Relaxed surfaces of Pb2Ru2O7 (Fd-3m)

Miller indices refer to the conventional cell with roughly a = 10.3 Å. A slab's termination, or an adsorbate's site, needn't be the most stable one. Unless it was free, the lattice is the bulk crystal's, which may come from another functional.

A (110) slab (56 O, 16 Pb and 16 Ru atoms, net moment 2 μB), relaxed in r2SCAN with the first 36 atoms held:
88
Lattice="7.303 0 0 0 10.3427 0 0 0 29.0755" pbc="T T F"
O 1.463 1.293 11.636
O 2.188 3.879 11.636
O 5.889 1.293 11.686
O 5.065 3.879 11.686
O 3.652 1.842 13.099
Ru 1.826 2.586 13.1
Ru 5.477 2.586 13.098
O 0 3.329 13.099
O 3.652 5.915 13.099
O 0 6.464 13.099
Pb 1.826 7.757 13.088
Pb 5.477 7.757 13.11
O 3.652 9.05 13.099
O 0 9.6 13.099
O 1.414 1.293 14.513
O 2.238 3.879 14.513
O 5.84 1.293 14.562
O 5.115 3.879 14.562
Ru 0.001 0 14.925
Pb 3.663 0 14.925
Ru 3.651 5.171 14.925
Pb 7.292 5.171 14.925
O 2.238 6.464 15.337
O 5.115 6.464 15.288
O 1.414 9.05 15.337
O 5.84 9.05 15.288
Pb 5.477 2.586 16.74
Ru 1.826 7.757 16.75
O 0 0.743 16.751
O 3.652 1.293 16.751
Pb 1.826 2.586 16.762
O 0 3.879 16.751
O 3.652 4.428 16.751
O 0 7.014 16.751
Ru 5.477 7.757 16.752
O 3.652 8.5 16.751
O 6.972 0.836 6.548
O 3.98 4.343 6.539
Pb 7.214 5.624 7.358
Pb 3.741 9.893 7.357
Ru 3.629 5.366 7.847
Ru 0.022 10.145 7.849
O 2.173 6.462 7.958
O 5.112 6.488 8.038
O 5.841 9.023 8.034
O 1.48 9.052 7.955
O 3.692 1.228 8.703
O 7.267 3.945 8.702
O 0.004 6.993 9.367
O 3.646 8.523 9.367
O 0.009 0.76 9.463
Pb 1.826 2.586 9.507
Pb 5.479 2.585 9.511
O 3.644 4.411 9.462
Ru 1.826 7.758 9.474
Ru 5.477 7.757 9.517
O 2.197 6.467 10.899
O 5.045 6.508 10.924
O 1.455 9.047 10.899
O 5.909 9.008 10.924
Pb 3.621 0.024 11.204
Pb 0.032 5.148 11.203
Ru 3.666 5.19 11.308
Ru 7.289 10.324 11.308
O 2.138 6.499 18.19
O 5.139 6.475 18.168
O 1.514 9.015 18.19
O 5.816 9.039 18.168
Pb 7.271 5.244 18.647
Ru 3.644 5.284 18.637
Ru 0.008 10.23 18.637
Pb 3.684 10.27 18.646
O 1.537 1.088 19.046
O 2.115 4.083 19.046
O 5.821 1.064 19.177
O 5.134 4.107 19.177
O 3.68 1.95 19.93
O 7.275 3.221 19.928
Ru 1.826 2.586 20.115
Ru 5.477 2.586 20.217
Pb 1.826 7.757 20.158
O 3.554 6.122 20.288
O 0.098 9.393 20.288
O 0.218 6.492 20.531
Pb 5.477 7.757 20.486
O 3.433 9.023 20.53
O 1.826 2.587 21.795
O 5.478 2.586 21.875

A (110) slab (56 O, 16 Pb and 16 Ru atoms, net moment 1.1 μB), relaxed in r2SCAN:
88
Lattice="7.303 0 0 0 10.3427 0 0 0 29.8503" pbc="T T F"
O 4.949 6.408 7.189
O 2.194 6.296 7.332
Pb 0.143 4.912 7.471
Ru 3.671 5.296 7.796
O 2.247 3.805 8.101
O 4.974 3.905 8.197
O 7.274 6.255 9.177
Pb 5.526 7.804 9.198
O -0.001 3.275 9.345
O 3.615 9.259 9.307
Pb 1.792 7.784 9.386
O 3.681 5.994 9.523
O 0.03 9.484 9.461
O 3.662 1.949 9.615
Ru 1.873 2.707 9.568
Ru 5.432 2.735 9.559
O 5.851 1.202 10.738
O 1.36 1.256 10.723
O 2.153 3.948 10.947
Pb 3.87 0.03 10.953
O 5.135 3.901 10.987
Ru 0.042 10.261 11.164
Ru 3.656 5.209 11.338
Pb 7.291 5.31 11.304
O 5.12 6.504 11.642
O 5.8 9.082 11.595
O 2.201 6.495 11.66
O 1.437 9.041 11.658
O 3.56 1.015 12.668
O 0.002 7.098 13.033
O 7.299 0.768 13.073
O 7.273 3.846 13.095
O 3.65 4.51 13.135
Ru 1.835 7.77 13.08
Ru 5.475 7.763 13.083
O 3.655 8.474 13.117
Pb 1.796 2.537 13.167
Pb 5.464 2.532 13.19
O 2.194 6.494 14.539
O 5.062 6.489 14.485
O 1.455 9.094 14.526
O 5.908 9.08 14.471
Pb 3.619 10.278 14.826
Ru 7.296 0.025 14.904
Ru 3.658 5.196 14.946
Pb 0.033 5.107 15.025
O 1.458 1.322 15.312
O 2.197 3.922 15.325
O 5.892 1.317 15.365
O 5.047 3.908 15.38
O 7.299 3.303 16.734
Pb 1.856 7.708 16.683
Pb 5.491 7.703 16.66
O 0.001 9.681 16.715
O 3.65 1.927 16.818
Ru 1.817 2.599 16.77
Ru 5.48 2.591 16.767
O 3.655 5.939 16.778
O 3.682 9.017 16.755
O 0.092 6.187 17.182
O 1.451 1.324 18.19
O 5.834 1.333 18.208
O 2.214 3.869 18.192
O 5.154 3.91 18.255
Ru 7.299 0.038 18.512
Pb 3.663 0.139 18.547
Ru 3.61 5.09 18.687
Pb 7.084 5.202 18.897
O 1.499 9.119 18.904
O 5.82 9.072 18.863
O 2.292 6.427 19.127
O 5.104 6.373 19.112
O 7.293 7.12 20.235
O 7.273 0.823 20.328
Ru 1.778 7.878 20.282
Ru 5.523 7.906 20.292
O 3.622 4.313 20.389
Pb 1.86 2.613 20.464
O 0.036 4.087 20.544
O 3.652 8.446 20.505
O 3.681 1.083 20.673
Pb 5.428 2.633 20.652
O 1.405 8.976 21.749
O 5.98 9.076 21.653
Ru 7.284 0.124 22.055
Pb 3.509 10.083 22.38
O 1.458 1.124 22.518
O 6.006 1.237 22.662

A (111) slab (56 O, 16 Pb and 16 Ru atoms), relaxed in r2SCAN with the first 36 atoms held:
88
Lattice="7.303 0 0 0 12.6612 0 0 0 24.9004" pbc="T T F"
O 0 0.464 10.847
O 5.84 2.971 10.826
O 3.652 6.795 10.847
O 2.188 9.302 10.826
O 1.414 2.943 10.866
O 5.065 9.273 10.866
Ru 1.826 1.072 11.274
Ru 5.477 1.071 11.276
Ru 0.001 4.236 11.275
Pb 3.663 4.236 11.275
Ru 1.826 7.401 11.276
Ru 5.477 7.402 11.274
Pb 0.011 10.567 11.275
Ru 3.652 10.567 11.275
O 3.652 1.678 11.704
O 1.414 5.53 11.684
O 5.84 5.502 11.725
O 0 8.009 11.704
O 2.188 11.832 11.725
O 5.065 11.861 11.684
O 1.463 1.283 13.216
O 5.889 1.312 13.176
O 0 3.79 13.195
O 2.238 7.642 13.176
O 5.115 7.614 13.216
O 3.652 10.121 13.195
O 3.652 4.239 13.512
O 0 10.57 13.512
Pb 5.477 5.302 14.249
Pb 1.826 11.632 14.249
Pb 3.64 2.13 14.258
Ru 7.302 2.13 14.258
Pb 1.826 5.289 14.267
Ru 3.651 8.461 14.258
Pb 7.292 8.461 14.258
Pb 5.477 11.62 14.267
O 5.952 5.612 7.243
O 2.3 11.943 7.243
O 3.727 1.686 7.362
O 7.034 2.339 7.388
O 1.454 5.539 7.42
O 0.075 8.016 7.362
O 3.383 8.669 7.388
O 5.106 11.869 7.42
Ru 3.629 0.015 8.206
Pb 0.128 0.087 8.161
Pb 1.657 3.322 8.231
Ru 7.28 6.346 8.206
Pb 3.779 6.418 8.161
Pb 5.308 9.652 8.231
Pb 5.351 2.912 8.355
Pb 1.699 9.242 8.355
O 3.846 4.204 8.869
O 0.195 10.535 8.869
O 2.236 0.804 9.424
O 5.131 0.908 9.395
O 7.271 4.669 9.41
O 5.887 7.135 9.424
O 1.48 7.239 9.395
O 3.62 10.999 9.41
O 0.02 0.423 15.277
O 1.471 2.995 15.296
O 5.826 2.993 15.278
O 3.672 6.754 15.277
O 2.174 9.324 15.278
O 5.123 9.325 15.296
O 7.271 6.325 15.44
O 3.62 12.656 15.44
O 3.639 2.648 17.026
O 5.012 5.029 16.986
O 7.291 8.979 17.026
O 1.361 11.359 16.986
Ru 0.008 0.078 17.143
Ru 5.523 3.163 17.133
O 2.214 5.079 17.089
Ru 3.659 6.408 17.143
Ru 1.871 9.493 17.133
O 5.866 11.41 17.089
Ru 1.781 3.151 17.167
Ru 5.432 9.481 17.167
O 5.871 1.319 17.537
O 2.22 7.649 17.537
O 1.329 1.338 17.582
O 7.295 3.712 17.58
Pb 0.052 6.327 17.583
O 4.98 7.669 17.582
O 3.644 10.043 17.58
Pb 3.703 12.657 17.583

A (211) slab (84 O, 24 Pb and 24 Ru atoms, net moment 0.1 μB), relaxed in r2SCAN:
132
Lattice="7.303 0 0 0 17.8971 0 0 0 27.0823" pbc="T T F"
O 4.49 8.199 6.038
O 0.46 3.474 7.035
O 2.803 11.736 7.04
Pb 5.923 17.574 7.194
Ru 4.922 9.141 7.334
O 5.308 10.877 7.517
O 2.397 15.057 7.631
O 5.156 15.46 7.593
Pb 1.869 6.696 7.794
Pb 0.214 12.28 7.975
O 4.368 0.896 8.05
Pb 3.557 3.086 8.252
O 3.724 5.476 8.294
Ru 3.75 11.942 8.441
Ru 0.04 2.872 8.57
O 0.113 1.06 8.75
O 5.156 13.065 8.861
O 0.101 14.434 8.869
O 5.059 8.392 9.073
O 2.268 8.477 9.149
O 0.079 6.435 9.159
O 2.342 12.996 9.303
Ru 1.97 14.975 9.297
Ru 5.586 14.965 9.275
O 5.831 3.523 9.45
Pb 5.333 6.032 9.524
O 1.514 3.404 9.579
O 6.009 16.864 9.556
O 1.492 16.759 9.676
O 3.562 10.852 9.934
O 0.178 11.084 9.858
O 3.776 15.383 9.978
Pb 3.773 0.037 10.091
Pb 0.186 8.854 10.312
Ru 3.629 8.882 10.406
Ru 0.147 17.878 10.455
O 3.716 2.598 10.711
O 3.828 7.057 10.924
O 5.919 1.038 11.186
O 1.463 1.116 11.191
O 6.018 14.539 11.209
O 1.578 14.458 11.307
Ru 5.526 2.976 11.418
Pb 1.848 11.927 11.399
Ru 1.899 2.971 11.462
Pb 5.647 11.83 11.516
O 5.08 4.891 11.595
O 5.132 9.407 11.617
O 2.246 9.387 11.692
O 2.274 4.85 11.828
O 0.046 3.382 11.973
O 0.112 16.859 12.106
Pb 0.208 5.977 12.355
O 3.516 17.298 12.433
Ru 3.728 5.954 12.509
Ru 0.085 14.891 12.476
Pb 3.72 14.895 12.455
O 3.713 12.533 12.589
O 0.112 13.003 12.919
O 0.041 8.549 12.987
O 2.316 2.485 13.296
O 5.143 2.519 13.263
O 2.254 7.032 13.322
O 5.077 7.053 13.327
Pb 5.576 0.04 13.459
Ru 5.499 8.928 13.513
Ru 1.849 8.961 13.564
O 1.422 10.831 13.743
Pb 1.96 17.783 13.721
O 5.903 10.855 13.757
O 6.006 15.342 13.78
O 1.52 15.418 13.813
O 3.737 4.881 14.147
O 3.692 9.338 14.081
O 0.082 5.359 14.5
O 0.249 0.639 14.615
Pb 0.1 3.004 14.584
Ru 3.717 3.001 14.588
Ru 0.079 11.937 14.574
Pb 3.869 11.916 14.736
O 3.676 1.03 14.977
O 3.716 14.506 15.125
O 5.936 13.02 15.276
O 5.897 8.497 15.381
O 1.48 8.484 15.457
O 1.44 12.989 15.484
Pb 1.997 6.06 15.579
Ru 5.572 14.93 15.599
Pb 5.488 5.944 15.687
Ru 1.891 14.898 15.664
O 2.311 3.376 15.839
O 5.191 3.415 15.767
O 5.146 16.81 15.831
O 2.301 16.847 15.855
O 0.185 10.826 16.148
O 0.086 15.292 16.343
Ru 3.81 0.017 16.631
Ru 7.281 9.003 16.666
Pb 3.841 9.037 16.773
Pb 0.142 17.862 16.992
O 0.102 2.525 17.089
O 7.206 7.032 17.14
O 3.83 6.822 17.25
O 5.119 1.139 17.391
O 2.344 1.024 17.539
O 5.192 14.522 17.491
Pb 1.684 11.851 17.562
O 2.192 14.342 17.63
Ru 1.917 2.928 17.795
Ru 5.611 2.926 17.775
O 5.974 4.893 17.789
O 5.922 9.412 17.925
O 3.732 11.436 17.943
O 1.407 9.484 18.004
O 3.735 3.46 18.192
O 1.494 4.832 18.201
O 3.748 16.827 18.323
Ru 3.702 15.014 18.502
Ru 0.09 5.952 18.643
O 0.071 12.407 18.791
Pb 7.207 14.797 18.835
O 0.736 16.977 19.021
Pb 3.853 5.61 19.117
Pb 5.527 11.18 19.3
O 6.026 2.801 19.447
O 1.474 2.444 19.476
O 1.65 6.999 19.574
Ru 1.254 8.737 19.74
Pb 2.275 0.326 19.872
O 6.447 6.157 20.045
O 4.172 14.428 20.029
O 0.821 9.685 21.031

A (210) slab (84 O, 24 Pb and 24 Ru atoms, net moment 5.8 μB), relaxed in r2SCAN with the first 55 atoms held:
132
Lattice="10.328 0 0 5.164 11.5602 0 0 0 28.6054" pbc="T T F"
O 1.291 2.232 11.491
O 9.037 1.511 11.705
Pb 2.59 0.01 11.816
Ru 7.745 0.006 11.824
Pb 5.156 5.783 11.83
Ru 10.329 5.787 11.823
O 11.619 10.094 11.879
O 9.037 9.342 12.155
O 3.36 4.053 12.401
O 6.455 4.053 12.401
O 9.55 4.053 12.401
O 14.201 10.325 12.646
O 6.455 9.573 12.922
Pb 5.156 2.323 12.971
Ru 10.329 2.32 12.979
Ru 7.745 8.1 12.978
Pb 12.918 8.097 12.985
O 9.037 6.596 13.097
O 11.619 5.875 13.31
O 0.708 0.587 13.556
O 3.873 0.587 13.556
O 7.038 0.587 13.556
O 6.455 6.858 13.801
O 3.873 6.138 14.015
Ru 2.581 4.633 14.134
Pb 7.754 4.637 14.126
Ru 5.165 10.414 14.133
Pb 10.32 10.41 14.14
O 11.619 3.16 14.189
O 9.037 2.408 14.465
O 4.386 8.68 14.711
O 8.524 8.68 14.711
O 11.619 8.68 14.711
O 3.873 3.392 14.956
O 6.455 2.64 15.232
Pb 2.59 1.163 15.295
Ru 7.745 1.167 15.288
Ru 5.165 6.946 15.289
Pb 10.32 6.95 15.281
O 14.201 11.222 15.407
O 6.455 10.502 15.62
O 5.872 5.213 15.866
O 9.037 5.213 15.866
O 12.202 5.213 15.866
O 11.619 11.485 16.111
O 9.037 10.764 16.325
Ru 5.165 3.48 16.443
Ru 7.745 9.26 16.444
Pb 12.918 9.263 16.436
Pb 10.32 3.476 16.45
O 6.455 7.787 16.499
O 3.873 7.035 16.775
O 1.291 1.746 17.021
O 4.386 1.746 17.021
O 8.524 1.746 17.021
O 5.018 4.579 6.824
Pb 10.235 8.046 7.316
O 13.606 9.592 7.584
O 8.624 6.433 7.849
O 11.728 6.654 7.942
O 6.493 0.422 8.139
O 3.914 1.127 8.154
Pb 8.089 10.593 8.153
Pb 3.535 7.251 8.276
Ru 5.209 4.501 8.479
Pb 10.524 4.797 8.556
O 6.483 8.05 8.737
Ru 12.654 10.625 8.653
O 9.134 2.76 8.841
O 1.789 2.878 9.036
O 5.961 2.911 9.042
O 11.465 9.283 9.134
O 6.309 11.125 9.31
Ru 7.781 6.963 9.417
O 9.05 8.465 9.38
Ru 5.12 1.178 9.487
O 6.553 5.337 9.532
Pb 10.472 1.402 9.683
O 3.814 4.664 9.686
O 9.506 10.949 10.077
O 13.755 11.056 10.084
O 9.081 5.666 10.334
O 3.759 7.764 10.39
Pb 7.804 3.421 10.546
Ru 2.561 3.463 10.644
Pb 5.37 9.211 10.609
O 11.589 4.89 10.684
Ru 10.317 9.238 10.717
O 3.878 2.01 10.783
O 6.483 1.17 10.968
O 7.111 7.532 11.253
O 10.896 7.531 11.315
O 9.071 8.082 17.256
O 11.583 7.205 17.424
Pb 10.212 0.02 17.474
Ru 2.604 5.771 17.533
Ru 5.193 0.031 17.596
O 3.889 4.283 17.687
Pb 7.692 5.936 17.695
O 6.424 3.675 17.862
O 6.97 9.816 18.203
O 11.147 9.857 18.218
O 11.679 4.548 18.416
O 8.953 3.85 18.611
O 6.389 0.944 18.688
Ru 10.414 8.057 18.711
Ru 7.549 2.457 18.836
Pb 2.628 2.376 18.856
O 9.068 11.494 18.985
O 3.445 6.313 19.28
O 9.566 6.386 19.313
Pb 5.164 8.426 19.537
Ru 7.871 10.268 19.791
Ru 10.252 4.498 19.924
Pb 5.206 4.644 19.873
O 6.487 6.43 19.893
O 8.573 1.461 20.002
O 11.769 8.079 20.027
O 9.207 8.897 19.985
O 1.644 0.223 20.218
O 14.61 10.624 20.22
O 10.886 2.699 20.273
Ru 10.22 0.848 20.361
O 6.754 3.159 20.353
Pb 12.322 10.325 20.411
Ru 13.001 6.496 20.925
O 6.846 9.116 20.859
O 11.444 5.63 21.096
O 9.036 4.614 21.209
Pb 8.226 7.009 21.248
O 13.719 7.982 21.528
O 3.766 5.216 21.577
